Relaxed structures: amorphous C58B36Si6 at 3.066 g/cm³

A learned potential made each cell by melting and quenching, and DFT then relaxed it at 0 K.

A cell of the glass, at a fixed density (36 B, 58 C and 6 Si atoms), relaxed in r2SCAN+rVV10:
100
Lattice="8.7908 0 0 0 8.7908 0 0 0 8.7908" pbc="T T T"
C 2.537 0.285 0.087
B 7.505 8.152 0.266
C 7.554 6.667 0.702
C 6.31 0.3 0.814
Si 0.164 1.419 0.943
B 7.043 1.884 0.918
C 0.702 4.439 0.918
C 3.367 5.636 1.02
B 1.632 3.174 1.117
C 5.88 5.1 1.065
C 4.705 3.015 1.234
B 1.799 5.551 1.238
C 2.497 1.105 1.289
C 3.797 7.126 1.281
B 5.252 7.594 1.269
C 6.228 6.457 1.407
B 3.232 2.495 1.512
C 1.087 6.951 1.488
B 4.514 4.602 1.634
C 8.468 6.342 1.831
C 6.236 2.901 1.9
C 6.913 4.323 1.915
C 8.446 4.731 1.938
B 5.782 0.092 2.27
C 2.035 0.609 2.602
B 0.472 0.701 2.725
C 2.143 3.149 2.655
B 4.496 7.886 2.702
B 1.371 7.962 2.677
C 6.383 6.404 2.927
Si 2.541 6.283 2.988
C 7.765 7.05 2.96
B 7.989 8.527 2.958
C 4.319 4.647 3.348
C 6.707 4.999 3.305
C 6.767 0.539 3.41
B 1.413 1.998 3.442
B 7.099 2.045 3.369
B 3.498 3.358 3.358
C 0.068 4.289 3.384
B 1.64 4.495 3.517
C 5.705 2.791 3.554
Si 3.616 0.495 3.657
C 8.526 2.743 3.699
C 4.337 2.179 3.823
C 5.201 6.911 3.775
C 5.621 4.239 3.915
C 4.028 5.951 4.065
C 7.96 5.176 4.231
C 8.259 6.722 4.307
Si 1.161 7.443 4.695
B 6.393 0.128 4.924
B 1.643 1.922 5.067
B 6.321 2.558 5.106
C 1.893 4.585 5.088
C 5.659 7.415 5.147
B 8.274 2.458 5.217
B 4.248 1.747 5.439
C 3.624 0.061 5.47
B 5.767 4.417 5.488
B 7.413 7.389 5.496
C 1.205 0.388 5.587
C 5.72 1.346 5.728
B 7.524 5.006 5.708
C 1.833 5.931 5.691
B 3.529 6.158 5.698
C 2.088 3.274 5.88
C 8.75 1.135 6.01
C 7.323 3.488 6.018
C 4.345 7.668 6.012
C 7.629 0.116 6.052
B 6.169 6.133 6.159
B 2.482 0.489 6.355
C 3.645 2.889 6.389
C 4.659 4.021 6.551
C 7.79 6.289 6.767
B 6.462 0.876 6.93
C 3.998 5.295 7.025
C 6.854 3.139 7.324
Si 0.945 6.205 7.321
B 7.661 8.037 7.342
Si 1.129 3.261 7.544
C 5.223 6.064 7.457
B 0.011 1.463 7.582
C 4.686 7.542 7.571
C 2.806 1.06 7.743
C 5.581 3.672 7.741
C 3.498 2.391 7.84
C 7.343 2.049 8.015
B 5.942 8.445 8.097
C 0.24 4.724 8.284
B 7.602 5.575 8.258
B 3.254 4.879 8.409
C 6.032 5.036 8.366
C 0.043 8.769 8.399
B 5.883 1.361 8.5
C 4.878 2.569 8.56
C 2.636 3.409 8.606
B 1.293 7.776 8.741
B 3.568 7.847 8.711

A cell of the glass, at a fixed density (36 B, 58 C and 6 Si atoms), relaxed in r2SCAN+rVV10:
100
Lattice="8.7908 0 0 0 8.7908 0 0 0 8.7908" pbc="T T T"
B 5.863 8.787 0.022
B 5.845 3.97 0.14
B 0.402 5.335 0.1
C 7.601 7.216 0.178
B 3.565 6.411 0.322
C 8.006 4.419 0.404
C 0.267 6.89 0.442
C 7.428 8.692 0.389
B 7.934 2.815 0.48
C 4.288 3.728 0.537
C 6.373 2.522 0.577
B 3.142 4.735 0.577
C 6.765 4.957 0.929
C 6.416 6.437 0.901
B 4.627 0.591 1.189
B 2.939 0.429 1.443
B 1.665 4.731 1.372
C 2.244 1.902 1.462
C 3.01 5.848 1.731
B 0.559 7.797 1.749
B 7.887 0.452 1.816
C 8.443 1.936 1.906
B 6.163 2.468 2.093
B 4.455 3.421 2.077
Si 5.731 7.732 2.107
C 1.03 2.322 2.227
C 1.942 8.332 2.184
C 4.746 1.666 2.414
C 3.338 2.356 2.426
B 6.369 5.172 2.361
C 0.986 3.885 2.475
B 2.118 6.852 2.51
C 7.523 2.695 2.86
B 8.3 4.093 2.869
C 6.898 0.023 2.953
C 4.981 4.666 2.957
C 3.909 5.743 2.994
B 8.284 7.966 3.1
C 7.503 5.255 3.432
C 4.692 7.041 3.403
C 1.767 0.179 3.543
B 1.405 1.72 3.687
C 2.914 2.525 3.83
C 0.373 0.146 3.931
B 4.907 1.16 3.941
C 8.009 6.592 3.944
B 4.084 8.346 3.945
C 6.548 0.874 4.111
Si 1.923 4.064 4.062
C 2.052 6.683 4.075
C 3.03 5.529 4.197
C 7.515 2.057 4.285
C 5.288 4.531 4.412
C 2.643 8.152 4.47
C 0.096 1.433 4.575
C 6.782 4.586 4.633
B 0.61 6.769 4.667
C 4.015 2.291 4.752
B 5.3 6.785 4.967
C 7.048 6.886 5.079
B 4.104 5.286 5.325
B 7.274 3.264 5.368
B 4.642 3.538 5.622
C 6.813 5.598 5.624
Si 6.126 8.648 5.553
B 1.179 4.048 5.828
C 2.542 8.588 5.877
C 0.199 1.202 6.032
C 0.396 7.363 6.081
Si 3.595 1.245 6.185
C 8.542 3.672 6.335
C 7.718 7.606 6.319
C 5.992 3.2 6.42
C 4.802 7.465 6.423
B 1.142 0.008 6.487
B 7.745 0.43 6.66
C 3.767 4.636 6.677
B 3.324 7.727 6.84
C 0.319 2.414 6.92
C 2.279 4.469 6.874
Si 5.845 1.522 7.011
C 6.817 5.45 7.006
Si 1.301 6.06 7.168
C 6.155 4.244 7.423
B 1.757 2.997 7.474
B 8.122 4.629 7.484
B 7.042 6.913 7.545
C 2.993 2.038 7.65
C 5.55 7.446 7.745
B 4.419 4.983 8.138
C 2.621 7.201 8.126
C 1.013 0.277 8.155
C 8.268 0.596 8.172
C 8.458 2.016 8.155
B 1.779 4.389 8.464
B 4.091 2.423 8.563
C 1.3 7.761 8.581
B 2.072 1.455 8.709
C 5.393 1.525 8.781
C 5.089 6.501 8.78

A cell of the glass, at a fixed density (36 B, 58 C and 6 Si atoms), relaxed in r2SCAN+rVV10:
100
Lattice="8.7908 0 0 0 8.7908 0 0 0 8.7908" pbc="T T T"
C 2.97 7.854 0.05
C 7.159 7.995 0.018
C 5.025 0.612 0.212
C 7.377 1.823 0.247
B 4.07 5.102 0.237
B 8.106 0.478 0.301
C 2.473 5.013 0.301
C 1.142 2.881 0.394
C 2.445 3.556 0.491
C 0.772 0.363 0.662
C 1.663 1.523 0.737
B 7.659 3.194 1.078
Si 0.832 5.428 1.186
Si 5.541 6.089 1.17
C 4.561 2.784 1.366
C 0.345 3.674 1.365
C 5.2 1.358 1.485
B 6.697 4.476 1.498
B 8.739 7.19 1.49
C 3.234 7.341 1.491
C 7.135 7.36 1.523
B 2.898 5.801 1.633
B 6.787 1.671 1.8
C 3.117 2.976 1.793
C 0.746 8.415 2.022
C 2.347 1.719 2.108
C 4.568 7.216 2.225
B 2.208 8.015 2.393
C 6.904 3.269 2.53
B 5.39 3.24 2.608
Si 7.385 5.831 2.647
C 0.728 3.364 2.687
C 4.604 0.773 2.797
C 3.112 0.729 2.888
B 6.79 8.152 2.927
C 7.451 0.823 2.965
C 0.162 0.638 3.081
C 3.155 5.35 3.129
B 1.082 1.981 3.194
B 3.377 3.706 3.172
C 0.319 5.779 3.213
C 5.201 8.228 3.168
B 4.51 6.02 3.263
C 0.952 4.448 3.706
C 2.475 8.559 3.82
B 5.264 1.695 3.928
B 5.905 5.363 3.87
C 4.524 3.136 4.011
B 7.461 3.197 4.112
C 6.879 1.585 4.187
C 2.379 4.77 4.168
C 0.2 6.929 4.233
C 7.519 7.404 4.225
B 0.938 8.401 4.21
C 4.797 7.92 4.647
C 1.111 2.299 4.812
C 0.209 3.597 4.777
C 6.593 4.299 4.929
B 3.3 7.952 4.913
B 0.23 0.99 4.985
B 6.814 6.055 4.976
B 5.06 6.336 4.975
B 5.103 3.984 5.239
C 7.456 0.908 5.4
Si 4.117 1.924 5.528
B 8.671 6.194 5.643
C 7.186 8.154 5.551
C 2.811 4.853 5.654
C 2.285 2.212 5.782
C 4.304 5.202 5.824
C 5.714 7.834 5.781
C 0.071 4.556 5.998
B 7.356 5.011 6.197
C 2.589 7.505 6.203
B 2.116 6.038 6.465
C 8.176 7.469 6.541
Si 0.982 8.478 6.452
C 7.063 1.722 6.597
B 2.723 3.495 6.574
B 5.754 2.575 6.652
B 1.656 1.541 7.077
C 0.686 4.191 7.241
C 5.11 7.839 7.156
Si 4.998 5.87 7.42
B 3.576 7.649 7.408
B 8.091 2.135 7.642
C 6.871 5.58 7.655
C 0.618 2.881 7.784
B 1.415 5.415 7.909
C 7.738 6.909 7.888
B 6.158 1.529 8.03
C 5.711 3.287 7.987
C 3.218 3.011 8.107
C 2.678 1.572 8.255
C 5.85 8.498 8.309
B 0.367 6.656 8.514
B 3.58 0.454 8.598
B 6.734 4.318 8.609
B 1.418 7.949 8.706
C 4.513 3.487 8.76

A cell of the glass, at a fixed density (36 B, 58 C and 6 Si atoms), relaxed in r2SCAN+rVV10:
100
Lattice="8.7908 0 0 0 8.7908 0 0 0 8.7908" pbc="T T T"
C 5.157 2.629 0.109
C 1.368 5.448 0.306
B 8.652 6.006 0.255
B 3.042 8.519 0.547
C 1.486 2.046 0.732
C 3.888 2.313 0.749
C 7.712 2.839 0.833
B 6.284 2.08 0.981
C 4.015 5.579 0.979
C 5.595 5.549 1.123
C 6.059 7.12 1.198
Si 8.366 0.125 1.306
C 3.629 0.913 1.276
B 1.707 4.495 1.448
B 1.087 6.502 1.444
B 3.68 6.998 1.577
B 0.29 2.523 1.652
C 2.23 1.266 1.794
C 8.35 6.357 1.815
C 3.243 4.528 1.875
C 2.174 7.51 1.865
C 7.347 7.47 1.941
C 4.962 7.76 2.003
C 3.755 3.11 2.071
C 1.416 8.775 2.066
C 4.61 0.451 2.324
C 5.696 1.538 2.399
B 5.829 4.679 2.414
C 0.602 3.973 2.481
Si 7.405 3.362 2.646
C 8.573 1.419 2.747
B 8.186 5.12 2.739
C 5.114 2.984 2.831
C 2.658 2.341 2.883
B 4.628 6.808 3.233
B 2.895 6.923 3.22
B 7.255 8.367 3.237
B 0.659 0.311 3.412
B 3.24 5.115 3.373
B 1.556 3.275 3.463
C 6.447 1.004 3.588
C 5.352 5.478 3.644
C 7.574 1.959 3.811
C 4.126 0.373 3.85
B 2.891 1.259 3.922
B 6.907 5.414 4.083
C 2.09 5.912 4.114
Si 0.155 6.249 4.1
C 8.468 7.976 4.156
C 4.768 3.243 4.261
C 3.816 7.744 4.291
C 4.355 4.596 4.463
C 1.526 0.945 4.612
C 5.325 0.934 4.655
C 1.589 3.607 4.934
B 2.493 7.147 4.985
B 0.86 2.252 5.11
Si 6.834 7.216 5.15
C 8.121 2.058 5.226
B 1.377 5.019 5.225
C 4.872 2.255 5.261
B 0.504 8.602 5.381
B 4.712 7.31 5.606
B 2.341 1.195 5.846
B 5.67 8.78 5.822
Si 7.064 4.941 5.932
B 4.398 5 5.971
C 0.571 5.986 6.025
C 1.349 7.371 5.984
B 2.185 2.929 6.121
C 8.253 0.762 6.166
C 7.61 3.138 6.158
C 5.435 6.062 6.311
B 3.618 2.058 6.515
C 7.105 8.601 6.455
Si 5.914 2.653 6.783
C 4.433 8.368 6.787
C 3.26 0.5 6.91
B 8.434 6.04 7.256
C 8.31 2.87 7.38
C 2.908 3.329 7.366
C 3.903 4.46 7.389
C 8.719 1.464 7.471
B 4.861 6.795 7.633
B 1.506 7.471 7.565
B 7.349 7.727 7.733
B 5.611 8.774 7.834
C 5.235 3.878 7.957
C 2.304 8.781 8.024
C 8.762 7.319 8.127
C 5.991 1.438 8.193
C 7.618 5.029 8.206
C 2.235 6.143 8.212
B 1.196 1.108 8.292
C 3.659 5.777 8.251
C 8.01 3.667 8.444
C 6.045 7.459 8.522
B 6.14 4.951 8.636
B 2.632 2.729 8.734
B 7.555 1.375 8.775

A cell of the glass, at a fixed density (36 B, 58 C and 6 Si atoms), relaxed in r2SCAN+rVV10:
100
Lattice="8.7908 0 0 0 8.7908 0 0 0 8.7908" pbc="T T T"
Si 4.758 7.141 0.1
C 2.457 0.055 0.229
C 8.439 3.362 0.177
B 0.093 6.874 0.184
C 5.089 1.34 0.324
C 2.503 1.625 0.351
B 4.01 3.769 0.626
C 3.899 2.234 0.737
C 7.16 2.952 0.812
C 5.293 4.67 0.765
B 7.123 8.285 0.818
C 8.664 8.343 0.864
C 0.431 4.235 0.975
B 2.737 6.47 1.308
B 8.527 5.567 1.363
C 2.757 8.013 1.443
B 5.163 0.383 1.526
B 1.66 2.087 1.494
C 5.103 5.982 1.535
B 8.78 0.925 1.588
C 1.503 3.615 1.578
C 6.404 4.016 1.586
C 7.664 1.968 1.835
B 0.302 7.181 1.844
C 6.345 8.49 2.137
C 7.275 5.138 2.289
C 6.263 6.191 2.396
C 1.234 1.059 2.533
C 2.388 4.171 2.464
Si 3.882 1.941 2.574
C 2.61 5.593 2.609
B 3.814 8.501 2.558
B 6.583 1.166 2.667
B 1.869 8.413 2.672
B 5.747 3.644 3.035
B 4.246 5.939 3.017
B 8.193 2.487 3.243
C 6.174 7.456 3.193
C 0.797 7.197 3.287
C 5.477 2.173 3.433
C 2.843 3.242 3.491
B 7.974 4.355 3.601
C 4.615 7.439 3.555
C 0.77 1.815 3.728
C 1.496 5.907 3.775
C 5.069 4.758 3.902
C 7.246 1.317 4.084
B 8.662 0.696 4.227
C 8.619 7.934 4.229
B 3.747 4.133 4.346
C 1.806 2.587 4.444
B 6.912 2.827 4.402
Si 2.846 8.739 4.377
C 0.4 4.86 4.527
C 7.07 7.642 4.458
B 2.59 6.049 4.868
B 6.905 0.334 5.138
Si 4.603 1.397 5.084
C 2.685 1.544 5.137
C 5.791 5.304 5.14
B 4.513 7.929 5.092
C 1.053 3.588 5.324
C 6.53 6.661 5.5
C 3.191 4.808 5.577
C 2.755 7.334 5.622
C 0.133 5.814 5.848
Si 0.799 7.511 5.75
C 7.044 3.05 5.95
B 6.522 4.435 6.113
B 8.616 2.958 6.237
C 1.95 4.29 6.334
B 4.6 5.066 6.322
C 5.46 7.418 6.269
C 7.617 6.222 6.437
C 6.915 0.731 6.661
C 4.864 2.089 6.736
Si 2.302 0.916 6.797
B 8.407 1.01 6.954
C 6.352 2.144 6.958
B 4.185 3.442 6.99
C 0.907 5.2 6.99
C 0.727 8.769 7.001
C 4.72 6.384 7.151
B 3.269 7.088 7.193
C 5.961 8.511 7.225
C 2.63 3.57 7.459
C 7.127 5.088 7.467
B 8.51 4.226 7.595
B 4.698 0.673 7.689
B 0.332 2.504 7.823
C 1.947 2.305 7.874
B 5.578 5.065 7.926
C 3.421 8.505 7.897
B 1.409 6.228 8.046
B 7.467 6.588 7.99
C 6.436 7.741 8.405
C 2.977 4.464 8.544
B 1.027 8.351 8.467
B 6.288 2.216 8.565
C 2.739 5.86 8.665

A cell of the glass, at a fixed density (36 B, 58 C and 6 Si atoms), relaxed in r2SCAN+rVV10:
100
Lattice="8.7908 0 0 0 8.7908 0 0 0 8.7908" pbc="T T T"
B 2.006 0.954 0.12
C 7.009 1.46 0.166
C 7.357 8.753 0.223
C 6.244 7.708 0.283
B 6.475 3.472 0.792
C 7.634 4.552 0.796
C 1.094 6.499 0.821
C 0.865 1.81 0.876
B 3.847 2.099 0.958
B 4.38 0.594 1.117
C 5.354 4.536 1.101
C 3.733 6.813 1.11
B 1.308 3.314 1.237
Si 2.319 7.971 1.171
C 6.54 6.835 1.371
B 4.93 7.722 1.367
C 6.615 2.076 1.508
C 8.23 8.606 1.45
C 6.47 5.4 1.599
C 0.012 4.235 1.724
B 0.171 7.288 1.702
B 0.382 0.866 2
B 5.226 1.68 2.111
C 4.29 4.446 2.106
B 3.381 5.636 2.075
B 0.77 5.584 2.154
C 3.701 3.097 2.255
B 7.391 7.7 2.41
C 4.923 0.002 2.504
C 7.651 2.046 2.573
C 2.225 3.102 2.719
C 8.267 3.349 2.782
C 2.438 8.224 3.025
C 6.52 5.115 3.146
C 2.188 5.582 3.101
C 1.346 0.543 3.247
C 8.611 6.722 3.188
C 6.306 8.634 3.178
C 4.512 2.32 3.481
C 3.77 8.789 3.518
C 7.135 1.161 3.619
C 2.027 1.848 3.641
C 2.053 4.256 3.628
B 5.106 4.839 3.64
C 2.196 6.909 3.917
C 3.464 1.398 4.009
B 7.685 4.002 3.963
B 7.665 5.765 3.979
B 5.838 1.721 4.203
B 0.407 8.671 4.287
B 6.065 6.268 4.365
C 0.759 7.147 4.377
C 5.877 7.824 4.382
B 4.762 3.481 4.568
C 7.947 0.606 4.762
C 4.335 8.081 4.772
C 1.398 2.313 4.972
C 1.863 3.826 5.039
C 3.269 7 5.133
C 7.586 3.266 5.3
C 6.769 8.644 5.441
C 3.533 1.387 5.529
B 8.638 2.052 5.46
B 8.141 4.774 5.515
Si 4.351 5.457 5.528
C 5.801 0.96 5.555
C 3.25 3.974 5.621
B 0.29 6.299 5.587
B 7.271 6.187 5.677
C 4.505 0.34 5.887
C 2.138 1.304 5.898
B 4.08 2.762 5.902
B 1.018 4.804 5.944
Si 6.138 2.672 6.178
B 1.524 8.71 6.156
C 2.358 7.402 6.353
B 6.958 7.692 6.692
C 1.413 6.223 6.766
B 0.137 0.35 6.97
B 6.91 5.204 6.989
C 5.399 4.971 7.127
C 0.303 1.979 7.2
C 4.528 8.665 7.343
C 1.842 1.645 7.36
B 3.297 7.704 7.536
Si 2.89 3.155 7.593
Si 0.426 3.892 7.555
C 5.639 7.552 7.674
B 4.834 6.222 7.773
C 8.072 8.232 7.781
Si 0.102 6.626 8.036
B 6.052 2.449 8.072
C 7.915 5.038 8.18
B 4.776 1.044 8.334
C 4.407 2.603 8.346
B 5.22 4.002 8.427
C 3.43 6.444 8.432
B 2.072 5.661 8.454
B 8.509 1.841 8.621
C 1.882 4.127 8.691
